Relaxed surfaces of CaCl2 (Fm-3m)

Miller indices refer to the conventional cell with roughly a = 6.7 Å. A slab's termination, or an adsorbate's site, needn't be the most stable one. Unless it was free, the lattice is the bulk crystal's, which may come from another functional.

A (111) slab (4 Ca and 8 Cl atoms), relaxed in r2SCAN:
12
Lattice="4.7376 0 0 -2.3688 4.1029 0 0 0 28.5588" pbc="T T F"
Cl 2.369 1.368 7.416
Ca 0 0 8.514
Cl 0 2.735 9.457
Cl 0 0 11.383
Ca 0 2.735 12.345
Cl 2.369 1.368 13.314
Cl 0 2.735 15.245
Ca 2.369 1.368 16.214
Cl 0 0 17.176
Cl 2.369 1.368 19.102
Ca 0 0 20.044
Cl 0 2.735 21.143

A (331) slab (10 Ca and 20 Cl atoms), relaxed in r2SCAN:
30
Lattice="4.7376 0 0 2.3688 10.3253 0 0 0 29.6222" pbc="T T F"
Cl 2.369 2.033 7.459
Cl 4.738 9.047 8.037
Ca 4.738 0.339 8.129
Cl 4.738 5.425 8.836
Ca 2.369 3.913 9.53
Cl 4.738 2.289 9.986
Cl 2.369 9.281 10.486
Ca 4.738 7.627 10.633
Cl 2.369 6.079 11.275
Cl 2.369 2.802 12.216
Ca 4.738 1.102 12.571
Cl 4.738 9.779 12.784
Cl 4.738 6.511 13.61
Ca 2.369 4.955 14.119
Cl 4.738 3.287 14.493
Cl 2.369 10.299 15.129
Ca 4.738 8.631 15.503
Cl 2.369 7.075 16.013
Cl 2.369 3.807 16.838
Ca 4.738 2.159 17.051
Cl 2.369 0.459 17.407
Cl 4.738 7.507 18.347
Ca 2.369 5.959 18.989
Cl 4.738 4.305 19.137
Cl 4.738 0.971 19.636
Ca 4.738 9.673 20.092
Cl 2.369 8.161 20.787
Ca 4.738 2.922 21.493
Cl 2.369 4.539 21.586
Cl 2.369 1.227 22.163

A (211) slab (20 Ca and 40 Cl atoms), relaxed in r2SCAN with the first 18 atoms held:
60
Lattice="9.4752 0 0 4.7376 11.6047 0 0 0 28.6962" pbc="T T F"
Cl 2.369 0.967 12.98
Cl 7.106 0.967 12.98
Ca 2.369 3.868 12.98
Ca 7.106 3.868 12.98
Cl 7.106 6.769 12.98
Cl 11.844 6.769 12.98
Cl 4.738 4.835 14.348
Cl 9.475 4.835 14.348
Ca 4.738 7.736 14.348
Ca 9.475 7.736 14.348
Cl 4.738 10.638 14.348
Cl 9.475 10.638 14.348
Ca 2.369 0 15.716
Ca 7.106 0 15.716
Cl 2.369 2.901 15.716
Cl 7.106 2.901 15.716
Cl 7.106 8.703 15.716
Cl 11.844 8.703 15.716
Cl 7.106 3.257 7.336
Cl 11.844 9.425 7.313
Ca 7.106 0.418 7.926
Cl 4.672 1.229 8.731
Cl 9.541 1.229 8.731
Cl 4.919 6.802 8.674
Cl 9.294 6.802 8.674
Ca 4.947 3.987 9.01
Ca 9.265 3.987 9.01
Cl 2.369 4.72 9.603
Ca 11.844 7.925 9.641
Cl 7.106 10.565 10.188
Ca 7.106 7.791 10.31
Cl 11.844 10.804 10.324
Cl 7.106 4.866 10.387
Cl 4.658 8.684 11.514
Cl 9.555 8.684 11.514
Cl 4.676 2.962 11.607
Cl 9.537 2.962 11.607
Ca 4.837 11.562 11.557
Ca 9.375 11.562 11.557
Cl 4.799 0.906 17.089
Cl 9.413 0.906 17.089
Ca 4.837 3.911 17.14
Ca 9.375 3.911 17.14
Cl 4.658 6.789 17.182
Cl 9.555 6.789 17.182
Cl 7.106 10.607 18.309
Cl 2.369 4.669 18.372
Ca 7.106 7.682 18.387
Cl 7.106 4.907 18.508
Ca 11.844 7.547 19.056
Cl 11.844 10.753 19.093
Ca 4.947 11.485 19.686
Ca 9.265 11.485 19.686
Cl 4.804 2.639 19.965
Cl 9.409 2.639 19.965
Cl 4.919 8.671 20.022
Cl 9.294 8.671 20.022
Ca 2.369 3.451 20.77
Cl 2.369 0.612 21.36
Cl 11.844 6.048 21.384
